Relaxed structures from a DFT study of an O vacancy near the interface of amorphous HfO2 on amorphous InGaZnO4

They can include metastable forms and reference structures, such as a clean host or a free molecule. Learned potentials proposed many of the starting structures, and made any amorphous part.

A periodic cell (Ga20Hf40In20O159Zn20, charge +1, net moment 1 μB), relaxed in r2SCAN:
259
Lattice="11 0 0 0 11 0 0 0 26.3517" pbc="T T T"
O 7.86 1.284 0.027
Zn 6.35 4.927 0.136
O 6.062 8.38 0.111
In 1.732 9.268 0.252
O 5.149 0.086 0.407
O 4.404 5.558 0.416
O 3.459 8.199 0.617
Ga 0.747 4.327 0.699
O 10.357 5.606 0.931
Zn 5.261 2.007 0.997
In 9.629 2.048 1.014
O 0.222 7.927 1.101
O 7.649 9.868 1.457
Zn 6.971 7.493 1.638
O 7.178 5.384 1.747
In 4.838 9.556 1.793
O 0.733 10.269 1.823
In 1.871 1.015 1.927
O 0.644 2.774 1.882
O 1.833 5.308 1.945
In 9.692 9.539 1.896
Zn 7.282 0.629 2.136
O 3.632 2.151 2.124
In 3.646 6.56 2.2
Ga 8.981 5.5 2.292
O 8.78 7.473 2.268
O 6.581 2.403 2.379
Ga 0.662 6.729 2.463
O 9.275 0.759 2.679
O 9.214 3.634 2.683
O 5.352 7.737 2.768
O 3.193 10.43 2.785
Zn 2.991 3.766 2.891
Zn 6.238 4.159 3.082
O 2.004 7.805 3.074
O 4.511 4.89 3.447
O 5.837 10.823 3.377
O 10.453 5.929 3.643
Ga 1.616 9.584 3.58
Zn 4.237 0.93 3.686
In 0.111 3.827 3.797
O 10.375 9.252 3.931
Zn 8.226 2.46 3.998
O 1.22 0.611 4.075
O 2.001 3.971 4.549
O 7.681 5.987 4.507
In 10.203 0.329 4.642
In 9.138 7.598 4.555
In 5.773 7.211 4.771
O 3.654 6.81 4.947
O 7.304 8.664 4.944
Ga 6.821 10.389 4.854
O 6.759 3.317 5.02
O 8.162 0.693 5.228
O 10.171 2.626 5.197
O 3.738 1.728 5.352
O 2.09 9.433 5.416
In 3.647 4.797 5.566
Ga 7.276 4.848 5.911
In 2.033 0.623 6.091
Zn 5.395 2.183 6.094
Ga 3.002 8.008 6.136
O 5.964 0.098 6.332
O 5.65 5.636 6.317
O 9.92 7.53 6.502
O 10.984 10.731 6.517
O 4.773 8.469 6.697
Zn 0.398 8.796 6.822
Ga 10.626 3.063 6.954
Ga 7.725 0.98 7.104
O 0.084 4.779 7.416
O 8.347 4.901 7.405
O 1.832 7.448 7.422
Ga 4.876 10.136 7.481
O 0.995 1.93 7.608
O 3.28 4.495 7.592
Ga 9.771 6.105 7.609
O 6.458 2.264 7.7
Zn 5.56 6.974 7.748
O 3.139 10.717 7.709
O 9.185 2.172 7.772
Zn 1.746 5.617 8.109
O 8.467 10.589 8.056
In 10.397 0.406 8.466
O 7.209 7.272 8.7
In 7.796 3.475 8.936
O 0.589 9.547 8.857
O 5.753 10.412 9.05
Zn 2.019 2.277 9.172
Ga 4.202 4.527 9.277
O 4.516 6.437 9.271
O 10.273 6.68 9.346
In 7.573 9.196 9.273
Ga 2.376 9.998 9.264
Zn 5.497 1.391 9.446
O 3.931 2.667 9.557
O 6.095 4.471 10.035
O 3.651 8.9 9.989
O 2.401 5.398 10.123
Ga 10.902 8.34 10.093
O 2.155 0.466 10.299
O 7.172 1.962 10.285
O 10.076 0.946 10.438
Ga 3.159 7.143 10.546
O 9.03 3.972 10.588
In 6.339 6.59 10.56
O 9.279 9.042 10.627
Ga 9.639 5.695 10.789
O 1.336 2.749 10.964
O 1.404 7.913 11.088
O 6.495 8.777 11.112
Ga 4.919 9.843 11.095
O 5.077 0.666 11.323
In 8.28 0.626 11.369
Zn 0.64 0.612 11.565
In 3.396 1.825 11.578
Ga 1.712 4.406 11.641
O 8.188 6.428 11.636
Zn 6.746 3.324 11.711
O 0.005 5.213 11.921
O 4.554 6.745 11.894
O 3.506 3.907 12.138
In 9.862 3.215 12.427
In 8.579 8.44 12.565
O 0.303 9.969 12.595
O 4.208 9.4 12.765
O 7.926 2.16 12.906
Ga 4.471 5.214 12.882
Ga 1.063 8.337 12.966
O 8.137 10.508 13.078
O 10.782 1.565 13.226
O 6.197 4.522 13.163
O 2.671 1.016 13.351
O 10.398 7.487 13.364
Zn 5.503 8.217 13.43
O 2.015 6.699 13.458
O 1.204 3.926 13.597
Zn 7.773 5.791 13.691
O 7.206 7.617 13.849
O 9.394 4.592 13.992
Zn 10.239 10.727 13.95
Hf 0.229 5.724 14.115
Zn 3.297 10.315 14.148
Hf 1.437 2.128 14.451
Hf 7.459 0.992 14.649
O 4.257 5.507 14.715
O 1.857 8.86 14.752
O 5.688 2.275 15.075
Hf 2.995 7.12 15.258
O 4.708 8.21 15.288
Hf 5.69 4.253 15.383
O 8.998 10.909 15.45
O 0.684 0.332 15.56
O 7.352 5.238 15.69
O 6.108 10.854 15.719
O 8.464 2.376 15.767
O 2.898 2.62 15.84
O 1.656 5.641 15.843
O 0.127 2.814 15.943
O 10.211 6.042 15.907
O 3.394 10.716 16.064
Hf 9.198 4.297 16.185
Hf 4.533 1.281 16.502
Hf 10.041 1.185 16.62
Hf 5.813 9.065 16.724
Hf 1.319 9.731 16.683
O 7.513 8.124 16.895
O 2.408 7.847 17.133
O 10.81 8.286 17.129
O 5.397 4.306 17.329
Hf 1.766 3.371 17.448
Hf 0.606 6.426 17.433
O 10.877 4.355 17.656
O 5.085 7.421 17.882
O 10.438 10.621 17.889
O 5.853 1.482 18.034
O 8.309 4.644 17.962
Hf 6.737 6.129 18.106
Hf 9.037 8.802 18.1
O 3.481 2.299 18.252
O 2.24 10.258 18.338
O 9.35 2.022 18.377
O 2.12 5.152 18.548
O 5.097 9.931 18.517
O 1.044 1.962 18.612
O 7.955 10.439 18.609
Hf 3.544 8.499 18.968
Hf 5.224 3.243 19.125
O 8.123 7.209 19.138
Hf 9.792 3.858 19.311
O 10.599 6.111 19.327
Hf 2.564 0.858 19.618
Hf 6.279 0.256 19.731
Hf 9.594 0.466 19.671
O 5.829 5.336 19.68
O 1.665 7.766 19.668
O 9.972 8.858 19.984
O 6.844 2.537 20.148
O 4.551 1.272 20.36
Hf 1.403 5.754 20.36
O 8.592 4.837 20.548
O 0.436 0.212 20.627
O 4.262 7.612 20.631
O 2.963 9.932 20.593
O 0.443 4.008 20.695
O 4.156 3.839 20.759
Hf 9.274 6.785 20.848
O 9.553 2.306 20.924
O 8.064 0.186 20.972
Hf 0.806 9.128 20.989
O 2.276 1.981 21.341
O 5.952 9.925 21.449
Hf 4.718 5.726 21.538
Hf 7.595 3.485 21.732
O 0.208 7.048 21.749
Hf 0.39 2.21 21.813
O 7.847 7.825 21.825
O 2.586 5.946 21.967
Hf 4.17 9.218 22.201
Hf 4.114 2.318 22.27
O 6.554 5.154 22.276
Hf 7.852 9.758 22.401
O 2.065 8.737 22.59
O 10.02 9.541 22.565
O 3.955 0.228 22.833
O 6.142 2.329 22.773
O 9.081 5.739 22.77
O 5.083 7.36 23.05
O 4.171 4.268 23.171
O 0.562 0.823 23.441
Hf 1.578 7.003 23.407
O 0.402 3.397 23.46
Hf 7.304 6.656 23.523
O 8.465 3.142 23.655
O 8.462 0.064 24.049
O 7.265 8.672 24.142
Hf 9.857 4.573 24.21
O 3.27 2.16 24.339
Hf 10.375 10.377 24.354
O 6.065 0.217 24.505
O 3.947 9.223 24.465
Hf 7.101 1.914 24.579
O 0.208 6.066 24.637
O 2.991 6.275 24.681
Hf 4.037 0.198 24.848
O 5.956 5.883 24.872
O 0.599 8.639 24.881
Hf 1.103 2.03 25.003
Hf 3.848 4.3 25.09
O 8.597 6.093 25.213
Hf 4.611 7.411 25.24
O 5.669 3.118 25.688
Hf 7.263 9.979 25.767
O 10.748 0.788 25.916
O 10.454 3.377 25.872
O 2.06 3.72 25.896
Hf 10.142 7.269 25.885
O 9.274 9.192 25.879
O 2.315 0.359 26.052

A periodic cell (Ga20Hf40In20O159Zn20), relaxed in r2SCAN:
259
Lattice="11 0 0 0 11 0 0 0 26.3517" pbc="T T T"
O 6.063 8.392 0.108
In 1.698 9.372 0.231
O 5.216 0.053 0.407
O 4.346 5.691 0.411
O 3.426 8.285 0.648
In 8.655 2.944 0.75
Ga 0.791 4.307 0.724
O 10.336 5.619 0.94
Zn 5.212 1.972 0.984
O 0.198 8.012 1.134
O 7.679 9.818 1.482
Zn 7.001 7.601 1.647
O 7.19 5.546 1.724
In 4.8 9.601 1.806
O 1.838 5.442 1.908
In 9.725 9.668 1.904
O 0.762 10.331 1.891
In 1.866 1.09 1.95
Zn 7.333 0.609 2.091
O 6.761 2.516 2.135
O 0.937 2.975 2.097
O 3.704 2.163 2.214
In 3.646 6.616 2.194
Ga 8.978 5.647 2.397
O 8.802 7.57 2.392
Ga 0.679 6.812 2.475
O 9.205 3.78 2.75
O 9.177 0.861 2.839
Zn 6.184 4.224 2.84
O 5.35 7.806 2.795
Zn 2.888 3.802 2.852
O 3.209 10.477 2.869
O 2.015 7.862 3.139
O 4.503 4.881 3.422
O 5.884 10.945 3.393
Ga 1.615 9.636 3.615
Zn 4.221 0.961 3.746
O 10.503 6.012 3.694
In 0.111 3.905 3.839
Zn 8.269 2.421 3.936
O 10.423 9.32 3.972
O 1.24 0.661 4.141
O 7.733 6.033 4.526
O 2.006 4.066 4.602
In 9.166 7.692 4.584
In 10.207 0.388 4.66
In 5.817 7.219 4.753
Ga 6.841 10.438 4.863
O 6.793 3.276 4.962
O 3.709 6.828 4.953
O 7.301 8.704 4.994
O 10.183 2.685 5.231
O 8.185 0.676 5.352
O 3.749 1.792 5.413
In 3.689 4.801 5.532
O 2.097 9.459 5.468
Ga 7.306 4.811 5.843
In 2.045 0.659 6.121
Zn 5.462 2.177 6.062
Ga 3.021 8.013 6.126
O 5.94 0.107 6.345
O 5.685 5.605 6.288
O 9.924 7.571 6.538
O 10.988 10.764 6.549
O 4.777 8.464 6.736
Zn 0.428 8.825 6.814
Ga 10.627 3.087 6.979
Ga 7.737 0.981 7.16
O 8.357 4.893 7.369
O 1.848 7.45 7.413
O 0.082 4.801 7.451
Ga 4.874 10.137 7.493
O 1.006 1.962 7.626
O 3.318 4.518 7.572
Ga 9.759 6.122 7.61
O 6.47 2.275 7.711
Zn 5.577 6.939 7.725
O 3.148 10.746 7.737
O 9.204 2.185 7.815
Zn 1.769 5.619 8.074
O 8.467 10.614 8.148
In 10.415 0.419 8.484
O 7.217 7.252 8.695
In 7.798 3.492 8.932
O 0.597 9.549 8.87
O 5.756 10.413 9.061
Zn 2.026 2.287 9.186
Ga 4.207 4.533 9.264
O 4.527 6.443 9.264
In 7.565 9.173 9.279
Ga 2.379 10.003 9.274
O 10.253 6.693 9.352
Zn 5.502 1.396 9.451
O 3.936 2.675 9.56
O 6.102 4.472 10.015
O 3.647 8.902 9.999
O 2.41 5.395 10.108
Ga 10.898 8.343 10.1
O 2.155 0.472 10.308
O 7.183 1.959 10.282
O 10.101 0.947 10.453
Ga 3.159 7.139 10.538
O 9.032 3.974 10.585
In 6.332 6.585 10.565
O 9.272 9.041 10.632
Ga 9.636 5.697 10.793
O 1.335 2.761 10.961
O 1.402 7.9 11.085
O 6.486 8.763 11.101
Ga 4.923 9.842 11.102
O 5.07 0.67 11.319
In 8.304 0.633 11.369
Zn 0.66 0.592 11.589
In 3.396 1.833 11.587
Ga 1.712 4.416 11.639
O 8.182 6.427 11.63
Zn 6.76 3.315 11.713
O 0.009 5.217 11.91
O 4.544 6.739 11.885
O 3.497 3.91 12.144
In 9.884 3.207 12.423
In 8.58 8.435 12.574
O 0.279 9.934 12.579
O 4.223 9.406 12.774
O 7.94 2.154 12.896
Ga 4.466 5.217 12.887
Ga 1.059 8.311 12.971
O 8.085 10.493 13.047
O 6.186 4.513 13.137
O 10.783 1.541 13.212
O 2.645 0.991 13.329
O 10.39 7.47 13.365
O 2.011 6.674 13.45
Zn 5.506 8.229 13.466
O 1.181 3.903 13.584
Zn 7.762 5.769 13.695
O 7.203 7.6 13.842
O 9.393 4.578 13.973
Zn 10.273 10.709 13.968
Hf 0.22 5.704 14.126
Zn 3.289 10.301 14.16
Hf 1.435 2.113 14.459
Hf 7.443 0.962 14.638
O 4.255 5.499 14.715
O 1.848 8.841 14.74
O 5.673 2.25 15.057
Hf 2.982 7.107 15.267
O 4.692 8.2 15.3
Hf 5.67 4.224 15.395
O 8.993 10.885 15.416
O 0.679 0.307 15.539
O 8.447 2.346 15.748
O 7.342 5.189 15.654
O 6.102 10.825 15.716
O 2.893 2.618 15.828
O 1.638 5.625 15.831
O 0.105 2.793 15.918
O 10.192 6.012 15.903
O 3.377 10.713 16.062
Hf 9.182 4.267 16.184
Hf 4.526 1.264 16.507
Hf 10.029 1.163 16.606
Hf 1.289 9.703 16.7
Hf 5.802 9.041 16.755
O 7.494 8.085 16.896
O 2.385 7.826 17.128
O 10.79 8.251 17.119
O 5.381 4.261 17.33
Hf 0.59 6.397 17.445
Hf 1.754 3.345 17.453
O 10.862 4.321 17.644
O 8.287 4.619 17.947
O 5.066 7.388 17.891
O 10.433 10.587 17.853
O 5.834 1.449 18.03
Hf 6.709 6.096 18.148
Hf 9.017 8.76 18.108
O 3.458 2.273 18.247
O 9.328 1.994 18.342
O 2.227 10.222 18.334
O 2.098 5.129 18.54
O 5.081 9.898 18.524
O 1.019 1.915 18.566
O 7.94 10.406 18.586
Hf 3.519 8.469 19.006
Hf 5.196 3.201 19.151
O 8.094 7.175 19.155
Hf 9.78 3.823 19.306
O 10.568 6.083 19.309
Hf 2.541 0.817 19.628
Hf 6.265 0.226 19.749
Hf 9.59 0.44 19.652
O 5.802 5.285 19.695
O 1.636 7.737 19.666
O 9.952 8.826 19.96
O 6.829 2.499 20.142
O 4.528 1.249 20.347
Hf 1.382 5.74 20.371
O 8.576 4.799 20.542
O 0.437 0.171 20.584
O 2.966 9.902 20.592
O 0.42 3.993 20.669
O 4.239 7.564 20.653
O 4.123 3.809 20.78
O 8.061 0.158 20.948
O 9.565 2.259 20.863
Hf 9.257 6.721 20.873
Hf 0.749 9.105 21.023
O 2.238 1.962 21.314
O 5.951 9.881 21.428
Hf 4.67 5.679 21.59
Hf 7.561 3.467 21.74
O 0.174 6.983 21.743
Hf 0.359 2.203 21.827
O 7.843 7.778 21.819
O 2.552 5.9 21.98
Hf 4.156 9.189 22.234
Hf 4.055 2.296 22.298
O 6.519 5.122 22.281
Hf 7.86 9.725 22.381
O 10.068 9.477 22.496
O 2.056 8.681 22.579
O 3.978 0.179 22.806
O 6.101 2.317 22.755
O 9.019 5.654 22.825
O 5.094 7.315 23.084
O 4.142 4.235 23.228
O 0.509 0.823 23.379
Hf 1.549 6.96 23.442
O 0.328 3.397 23.465
Hf 7.243 6.664 23.522
O 8.491 3.02 23.556
O 8.479 0.008 23.983
O 7.237 8.672 24.103
O 3.115 2.032 24.219
Hf 9.796 4.481 24.279
Hf 10.369 10.349 24.336
O 6.071 0.176 24.451
O 3.935 9.218 24.483
Hf 7.04 1.919 24.565
O 0.153 6.007 24.634
O 2.979 6.305 24.669
Hf 4.066 0.199 24.839
O 5.952 5.794 24.925
O 0.622 8.579 24.879
Hf 1.108 1.97 25.012
Hf 3.939 4.334 25.192
O 8.541 6.237 25.235
Hf 4.604 7.385 25.323
O 5.44 2.863 25.583
O 10.941 0.555 25.84
Hf 7.279 9.988 25.753
O 10.593 3.279 25.938
Hf 10.177 7.274 25.897
O 9.268 9.163 25.851
O 2.162 3.667 25.96
O 2.448 0.407 26.182
Zn 7.178 4.939 26.19
O 7.819 1.073 26.309

A periodic cell (Ga20Hf40In20O159Zn20, charge +2), relaxed in HSE06:
259
Lattice="11 0 0 0 11 0 0 0 26.3517" pbc="T T T"
O 7.867 1.333 0.053
Zn 6.341 4.926 0.139
O 6.06 8.391 0.135
In 1.725 9.275 0.262
O 5.152 0.092 0.434
O 4.402 5.562 0.425
O 3.449 8.211 0.619
Ga 0.754 4.322 0.701
O 10.382 5.621 0.936
Zn 5.252 2.013 1.008
In 9.648 2.044 1.013
O 0.189 7.951 1.117
O 7.71 9.875 1.438
Zn 6.962 7.474 1.644
O 7.181 5.372 1.752
In 4.833 9.548 1.784
O 0.734 10.269 1.847
In 1.872 1.01 1.925
O 0.658 2.777 1.9
O 1.836 5.315 1.945
In 9.705 9.51 1.907
Zn 7.281 0.626 2.104
O 3.614 2.148 2.139
In 3.637 6.565 2.18
Ga 8.99 5.497 2.276
O 8.762 7.453 2.305
O 6.546 2.386 2.431
Ga 0.651 6.725 2.452
O 9.261 0.817 2.71
O 9.224 3.647 2.68
O 5.335 7.729 2.768
O 3.202 10.43 2.776
Zn 2.982 3.773 2.885
Zn 6.235 4.165 3.097
O 1.993 7.803 3.056
O 5.854 10.796 3.369
O 4.498 4.891 3.469
O 10.458 5.919 3.639
Ga 1.649 9.587 3.566
Zn 4.258 0.924 3.672
In 0.101 3.828 3.797
O 10.309 9.254 3.939
Zn 8.219 2.435 3.964
O 1.219 0.595 4.083
O 1.99 3.985 4.544
O 7.659 5.98 4.535
In 10.205 0.319 4.636
In 9.108 7.583 4.554
In 5.764 7.195 4.759
Ga 6.828 10.371 4.849
O 3.655 6.838 4.937
O 7.276 8.64 4.949
O 6.773 3.304 5.035
O 8.172 0.659 5.242
O 10.189 2.62 5.191
O 3.753 1.688 5.356
O 2.091 9.432 5.397
In 3.602 4.85 5.549
Ga 7.253 4.838 5.928
In 2.037 0.599 6.081
Zn 5.418 2.145 6.086
Ga 3 8.022 6.133
O 5.968 0.076 6.322
O 5.626 5.633 6.3
O 9.904 7.484 6.485
O 10.981 10.71 6.506
O 4.758 8.464 6.702
Zn 0.376 8.765 6.806
Ga 10.632 3.029 6.95
Ga 7.732 0.951 7.108
O 0.069 4.746 7.416
O 8.326 4.879 7.417
O 1.813 7.419 7.373
Ga 4.875 10.129 7.475
O 1.004 1.901 7.582
O 3.285 4.505 7.556
Ga 9.761 6.07 7.605
O 6.478 2.236 7.699
Zn 5.541 6.966 7.744
O 3.13 10.685 7.691
O 9.194 2.146 7.771
Zn 1.736 5.6 8.104
O 8.462 10.563 8.062
In 10.392 0.363 8.444
O 7.176 7.281 8.7
O 0.586 9.512 8.84
In 7.8 3.439 8.943
O 5.755 10.405 9.03
Zn 2.023 2.243 9.156
Ga 4.198 4.521 9.258
O 4.503 6.417 9.266
O 10.248 6.647 9.34
In 7.556 9.188 9.28
Ga 2.366 9.982 9.255
Zn 5.499 1.38 9.459
O 3.93 2.674 9.534
O 6.105 4.467 10.005
O 3.634 8.889 9.99
O 2.385 5.392 10.103
Ga 10.891 8.31 10.077
O 2.143 0.457 10.269
O 7.176 1.941 10.297
O 10.087 0.894 10.399
Ga 3.152 7.128 10.546
O 8.997 3.951 10.623
In 6.325 6.587 10.551
O 9.271 9.006 10.605
Ga 9.612 5.677 10.794
O 1.355 2.74 10.943
O 1.391 7.898 11.071
O 6.476 8.775 11.093
Ga 4.901 9.83 11.099
O 5.021 0.655 11.293
In 8.333 0.676 11.393
Zn 0.643 0.606 11.557
In 3.376 1.835 11.564
Ga 1.698 4.396 11.624
O 8.165 6.426 11.618
Zn 6.781 3.358 11.704
O 10.991 5.196 11.908
O 4.545 6.726 11.872
O 3.486 3.911 12.132
In 9.864 3.246 12.484
In 8.584 8.447 12.545
O 0.299 9.963 12.587
O 4.214 9.4 12.772
O 7.938 2.177 12.914
Ga 4.459 5.21 12.88
Ga 1.05 8.332 12.953
O 8.142 10.516 13.048
O 10.779 1.572 13.203
O 6.184 4.529 13.162
O 2.653 1.026 13.329
O 10.389 7.483 13.34
O 2.005 6.708 13.448
Zn 5.517 8.244 13.456
O 1.173 3.922 13.591
Zn 7.755 5.81 13.707
O 7.225 7.644 13.831
O 9.388 4.617 14.001
Zn 10.258 10.734 13.958
Hf 0.23 5.735 14.116
Zn 3.278 10.326 14.136
Hf 1.434 2.127 14.456
Hf 7.456 1.001 14.657
O 4.251 5.514 14.707
O 1.85 8.861 14.747
O 5.687 2.284 15.094
Hf 2.993 7.137 15.25
O 4.717 8.209 15.301
Hf 5.679 4.261 15.394
O 8.989 10.922 15.439
O 0.669 0.326 15.55
O 7.346 5.234 15.686
O 6.103 10.861 15.723
O 8.469 2.383 15.766
O 2.89 2.618 15.842
O 1.652 5.668 15.826
O 10.214 6.043 15.907
O 0.134 2.803 15.952
O 3.379 10.729 16.056
Hf 9.189 4.309 16.191
Hf 4.533 1.277 16.511
Hf 10.033 1.185 16.621
Hf 5.822 9.066 16.737
Hf 1.33 9.732 16.684
O 7.522 8.131 16.912
O 2.416 7.857 17.128
O 10.819 8.287 17.14
O 5.403 4.318 17.339
Hf 0.609 6.423 17.428
Hf 1.76 3.359 17.456
O 10.875 4.355 17.651
O 5.098 7.432 17.895
O 10.432 10.623 17.889
O 5.852 1.485 18.045
O 8.312 4.655 17.966
Hf 6.739 6.133 18.132
Hf 9.047 8.803 18.112
O 3.484 2.296 18.25
O 2.247 10.255 18.344
O 9.359 2.025 18.379
O 2.109 5.151 18.539
O 5.098 9.938 18.515
O 1.053 1.964 18.632
O 7.963 10.44 18.626
Hf 3.55 8.503 18.976
Hf 5.225 3.24 19.13
O 8.132 7.214 19.152
Hf 9.797 3.861 19.314
O 10.605 6.104 19.332
Hf 2.568 0.856 19.624
Hf 6.285 0.259 19.737
Hf 9.597 0.469 19.676
O 5.828 5.334 19.694
O 1.677 7.76 19.668
O 9.983 8.858 19.994
O 6.838 2.535 20.164
O 4.551 1.273 20.364
Hf 1.403 5.75 20.355
O 0.439 0.21 20.635
O 8.6 4.834 20.556
O 4.265 7.615 20.641
O 2.965 9.928 20.597
O 0.446 4.005 20.698
O 4.168 3.834 20.768
O 9.562 2.304 20.921
Hf 9.281 6.786 20.85
O 8.07 0.185 20.981
Hf 0.821 9.121 20.983
O 2.283 1.975 21.351
Hf 4.72 5.723 21.547
O 5.959 9.927 21.452
Hf 7.593 3.491 21.738
O 0.221 7.051 21.745
Hf 0.397 2.205 21.811
O 7.86 7.826 21.841
O 2.588 5.936 21.964
Hf 4.178 9.217 22.201
Hf 4.122 2.313 22.272
O 6.556 5.159 22.286
Hf 7.855 9.76 22.405
O 2.073 8.732 22.591
O 10.009 9.543 22.588
O 3.968 0.228 22.847
O 6.151 2.332 22.794
O 9.085 5.739 22.774
O 5.081 7.358 23.056
O 4.173 4.259 23.179
Hf 1.597 6.996 23.394
O 0.557 0.826 23.451
O 0.401 3.387 23.468
Hf 7.311 6.657 23.522
O 8.465 3.154 23.664
O 8.454 0.069 24.071
O 7.247 8.675 24.144
Hf 9.865 4.577 24.206
O 3.265 2.155 24.352
Hf 10.376 10.379 24.358
O 6.066 0.228 24.54
O 3.962 9.226 24.467
Hf 7.109 1.919 24.588
O 0.223 6.069 24.625
O 3.004 6.277 24.684
Hf 4.043 0.196 24.855
O 5.969 5.904 24.888
O 0.615 8.65 24.899
Hf 1.108 2.037 25
Hf 3.847 4.3 25.09
O 8.621 6.101 25.211
Hf 4.616 7.418 25.236
O 5.66 3.125 25.708
Hf 7.275 9.968 25.759
O 10.76 0.795 25.931
O 10.463 3.384 25.886
O 2.066 3.717 25.907
Hf 10.162 7.274 25.865
O 9.278 9.175 25.85
O 2.321 0.345 26.076
